Relaxed surfaces of WTa3 (Fm-3m)

Miller indices refer to the conventional cell with roughly a = 6.5 Å. A slab's termination, or an adsorbate's site, needn't be the most stable one. Unless it was free, the lattice is the bulk crystal's, which may come from another functional.

A (100) slab (15 Ta and 5 W atoms), relaxed in r2SCAN with the first 8 atoms held:
20
Lattice="4.6148 0 0 0 4.6148 0 0 0 29.5841" pbc="T T F"
Ta 0 0 12.345
W 2.307 2.307 12.345
Ta 2.307 0 13.976
Ta 0 2.307 13.976
W 0 0 15.608
Ta 2.307 2.307 15.608
Ta 2.307 0 17.239
Ta 0 2.307 17.239
Ta 2.307 0 7.63
Ta 0 2.307 7.63
W 0 0 9.049
Ta 2.307 2.307 9.034
Ta 2.307 0 10.706
Ta 0 2.307 10.706
Ta 0 0 18.888
W 2.307 2.307 18.87
Ta 2.307 0 20.524
Ta 0 2.307 20.524
W 0 0 21.847
Ta 2.307 2.307 22.038

A (110) slab (21 Ta and 7 W atoms), relaxed in r2SCAN:
28
Lattice="4.6148 0 0 0 6.5263 0 0 0 28.7443" pbc="T T F"
Ta 2.307 1.613 7.528
Ta 0 3.263 7.461
Ta 2.307 4.913 7.528
W 0 0 7.617
W 2.307 3.263 9.741
Ta 2.307 0 9.768
Ta 0 1.641 9.76
Ta 0 4.886 9.76
W 0 0 12.069
Ta 2.307 1.635 12.064
Ta 0 3.263 12.066
Ta 2.307 4.891 12.064
Ta 2.307 0 14.372
Ta 0 1.629 14.372
W 2.307 3.263 14.372
Ta 0 4.898 14.372
W 0 0 16.675
Ta 2.307 1.635 16.68
Ta 0 3.263 16.678
Ta 2.307 4.891 16.68
Ta 2.307 0 18.976
Ta 0 1.641 18.984
W 2.307 3.263 19.004
Ta 0 4.886 18.984
W 0 0 21.128
Ta 2.307 1.613 21.216
Ta 2.307 4.913 21.216
Ta 0 3.263 21.284

A (310) slab (30 Ta and 10 W atoms), relaxed in r2SCAN:
40
Lattice="6.5263 0 0 0 10.3189 0 0 0 24.187" pbc="T T F"
Ta 3.263 0.243 7.58
Ta 1.61 5.188 7.626
Ta 4.916 5.188 7.626
W 0 0.014 7.756
Ta 0 3.12 8.378
Ta 1.66 8.39 8.447
Ta 4.866 8.39 8.447
W 3.263 3.218 8.528
Ta 1.636 1.063 9.542
Ta 4.891 1.063 9.542
W 0 6.183 9.472
Ta 3.263 6.233 9.451
Ta 1.633 4.138 10.521
Ta 4.893 4.138 10.521
Ta 0 9.291 10.534
W 3.263 9.307 10.52
W 0 2.066 11.609
Ta 3.263 2.09 11.629
Ta 1.631 7.233 11.567
Ta 4.895 7.233 11.567
Ta 0 5.133 12.559
W 3.263 5.157 12.578
Ta 1.632 10.309 12.62
Ta 4.894 10.309 12.62
Ta 1.63 3.085 13.666
Ta 4.896 3.085 13.666
W 0 8.235 13.667
Ta 3.263 8.251 13.653
Ta 1.628 6.16 14.645
Ta 4.899 6.16 14.645
Ta 0 0.991 14.736
W 3.263 1.04 14.715
W 0 4.005 15.659
Ta 1.603 9.152 15.74
Ta 4.923 9.152 15.74
Ta 3.263 4.104 15.809
W 3.263 7.209 16.431
Ta 1.653 2.035 16.561
Ta 4.873 2.035 16.561
Ta 0 6.981 16.607

A (531) slab (60 Ta and 20 W atoms), relaxed in r2SCAN:
80
Lattice="7.993 0 0 2.6643 15.7624 0 0 0 25.9314" pbc="T T F"
Ta 2.445 10.345 7.725
Ta 5.168 11.321 7.911
Ta 3.924 3.46 7.985
W 6.544 4.311 8.243
W 7.955 12.109 8.284
Ta 1.264 5.148 8.406
Ta 2.617 13.008 8.382
Ta 3.936 6.06 8.523
Ta 5.285 13.938 8.567
Ta 6.659 6.897 8.826
Ta 7.947 14.76 8.855
W 9.304 7.831 9.159
W 10.602 15.656 9.211
Ta 2.613 0.862 9.374
Ta 3.978 8.775 9.368
Ta 6.672 9.65 9.525
Ta 5.35 1.754 9.558
Ta 7.997 2.638 9.868
Ta 9.3 10.559 10.047
W 2.668 3.593 10.232
W 3.976 11.469 10.247
Ta 5.328 4.491 10.505
Ta 6.627 12.373 10.523
Ta 7.997 5.377 10.755
Ta 9.302 13.283 10.798
Ta 2.659 6.304 11.015
Ta 3.983 14.183 11.062
W 5.326 7.218 11.276
W 6.641 15.088 11.296
Ta 6.638 0.217 11.59
Ta 7.971 8.09 11.564
Ta 1.316 1.108 11.839
Ta 2.653 8.976 11.906
Ta 3.988 2.005 12.125
Ta 5.316 9.893 12.127
W 6.66 2.905 12.392
W 7.969 10.807 12.451
Ta 1.345 3.811 12.69
Ta 2.665 11.71 12.729
Ta 4.004 4.733 12.958
Ta 5.321 12.606 12.973
Ta 6.66 5.629 13.202
Ta 7.981 13.528 13.241
W 1.356 6.531 13.48
W 2.665 14.434 13.539
Ta 4.01 7.446 13.805
Ta 5.337 15.333 13.807
Ta 6.672 8.362 14.026
Ta 5.345 0.468 14.093
Ta 8.016 1.359 14.341
Ta 9.347 9.248 14.367
W 2.684 2.251 14.635
W 4 10.121 14.656
Ta 5.342 3.156 14.87
Ta 6.667 11.034 14.916
Ta 8.016 4.055 15.133
Ta 9.321 11.962 15.176
Ta 2.698 4.965 15.408
Ta 3.997 12.848 15.427
W 5.349 5.87 15.684
W 6.657 13.746 15.699
Ta 8.018 6.779 15.884
Ta 9.322 14.701 16.063
Ta 2.653 7.689 16.406
Ta 3.975 15.585 16.373
Ta 4.048 0.714 16.558
Ta 5.347 8.563 16.564
W 6.716 1.682 16.721
W 8.015 9.508 16.773
Ta 1.378 2.578 17.077
Ta 2.666 10.442 17.106
Ta 4.04 3.401 17.364
Ta 5.389 11.279 17.408
Ta 6.709 4.331 17.549
Ta 8.061 12.191 17.526
W 1.37 5.229 17.647
W 2.781 13.028 17.688
Ta 5.401 13.879 17.946
Ta 4.157 6.018 18.02
Ta 6.88 6.994 18.206

A (331) slab (42 Ta and 14 W atoms), relaxed in r2SCAN:
56
Lattice="4.6148 0 0 0 20.1153 0 0 0 25.3806" pbc="T T F"
Ta 0 3.08 7.748
Ta 2.307 1.451 7.947
Ta 0 11.558 8.102
W 0 0.032 8.389
W 2.307 9.992 8.38
Ta 0 8.518 8.632
Ta 2.307 18.504 8.674
Ta 2.307 6.844 8.899
Ta 0 16.938 8.942
Ta 2.307 15.35 9.348
Ta 0 5.349 9.362
W 2.307 3.711 9.589
W 0 13.805 9.752
Ta 2.307 12.213 10.007
Ta 0 2.109 10.161
Ta 2.307 0.519 10.488
Ta 0 10.595 10.514
Ta 2.307 8.988 10.823
Ta 0 19.022 10.857
W 0 7.413 11.185
W 2.307 17.434 11.195
Ta 2.307 5.825 11.553
Ta 0 15.866 11.568
Ta 0 4.258 11.919
Ta 2.307 14.281 11.946
Ta 2.307 2.678 12.325
Ta 0 12.71 12.319
W 0 1.059 12.69
W 2.307 11.116 12.69
Ta 0 9.523 13.062
Ta 2.307 19.555 13.055
Ta 2.307 7.951 13.434
Ta 0 17.975 13.461
Ta 0 6.367 13.812
Ta 2.307 16.408 13.828
W 2.307 4.799 14.186
W 0 14.82 14.196
Ta 0 3.21 14.524
Ta 2.307 13.245 14.557
Ta 2.307 1.598 14.892
Ta 0 11.638 14.866
Ta 0 0.009 15.22
Ta 2.307 10.019 15.373
W 0 8.428 15.628
W 2.307 18.521 15.792
Ta 2.307 6.883 16.032
Ta 0 16.883 16.019
Ta 0 5.295 16.438
Ta 2.307 15.388 16.482
Ta 2.307 3.728 16.707
Ta 0 13.715 16.748
W 0 2.085 16.992
W 2.307 12.241 17
Ta 0 10.675 17.279
Ta 2.307 0.666 17.433
Ta 0 19.152 17.632

A (211) slab (24 Ta and 8 W atoms), relaxed in r2SCAN:
32
Lattice="4.6148 0 0 0 11.3038 0 0 0 24.2252" pbc="T T F"
Ta 0 2.181 7.522
Ta 0 4.91 7.592
Ta 0 10.635 7.622
W 0 7.73 7.741
Ta 2.307 0.951 8.731
Ta 2.307 9.392 8.672
W 2.307 3.764 8.758
Ta 2.307 6.589 8.773
W 0 0.055 10.112
Ta 0 2.861 10.117
Ta 0 5.675 10.107
Ta 0 8.523 10.141
Ta 2.307 1.891 11.441
Ta 2.307 10.386 11.448
Ta 2.307 4.722 11.47
W 2.307 7.564 11.476
W 0 3.739 12.749
Ta 0 0.918 12.777
Ta 0 6.581 12.755
Ta 0 9.412 12.784
Ta 2.307 2.781 14.084
Ta 2.307 5.629 14.118
Ta 2.307 8.443 14.109
W 2.307 11.249 14.113
Ta 0 4.715 15.452
W 0 7.54 15.467
Ta 0 10.353 15.494
Ta 0 1.911 15.553
W 2.307 3.574 16.484
Ta 2.307 0.669 16.604
Ta 2.307 6.394 16.633
Ta 2.307 9.123 16.703

A (531) slab (30 Ta and 10 W atoms), relaxed in r2SCAN with the first 16 atoms held:
40
Lattice="7.993 0 0 -1.3322 7.8812 0 0 0 25.6556" pbc="T T F"
Ta 3.997 7.431 10.759
W 3.997 2.027 11.035
Ta 2.664 4.504 11.311
Ta 1.332 6.981 11.587
Ta 1.332 1.576 11.863
W 0 4.053 12.138
Ta 6.661 6.53 12.414
Ta 6.661 1.126 12.69
Ta 5.329 3.603 12.966
W 3.997 6.08 13.241
Ta 3.997 0.676 13.517
Ta 2.664 3.152 13.793
Ta 1.332 5.629 14.069
W 1.332 0.225 14.345
Ta 0 2.702 14.62
Ta 6.661 5.179 14.896
Ta -0.092 1.286 7.718
W 6.627 3.725 7.986
Ta 5.357 6.255 8.165
Ta 5.34 0.862 8.28
Ta 4.064 3.375 8.59
W 2.77 5.838 8.919
Ta 2.686 0.417 9.112
Ta 1.357 2.95 9.296
Ta 0.06 5.426 9.598
W 0 0.012 9.963
Ta 6.667 2.486 10.248
Ta 5.344 4.956 10.509
Ta 5.321 7.672 15.145
W 5.322 2.25 15.439
Ta 3.979 4.731 15.647
Ta 2.63 7.171 16.114
Ta 2.648 1.792 16.294
W 1.291 4.279 16.492
Ta -0.09 6.747 16.817
Ta -0.033 1.369 17.121
Ta 6.622 3.858 17.319
W 5.293 6.328 17.394
Ta 5.36 1.031 17.767
Ta 3.972 3.539 17.948
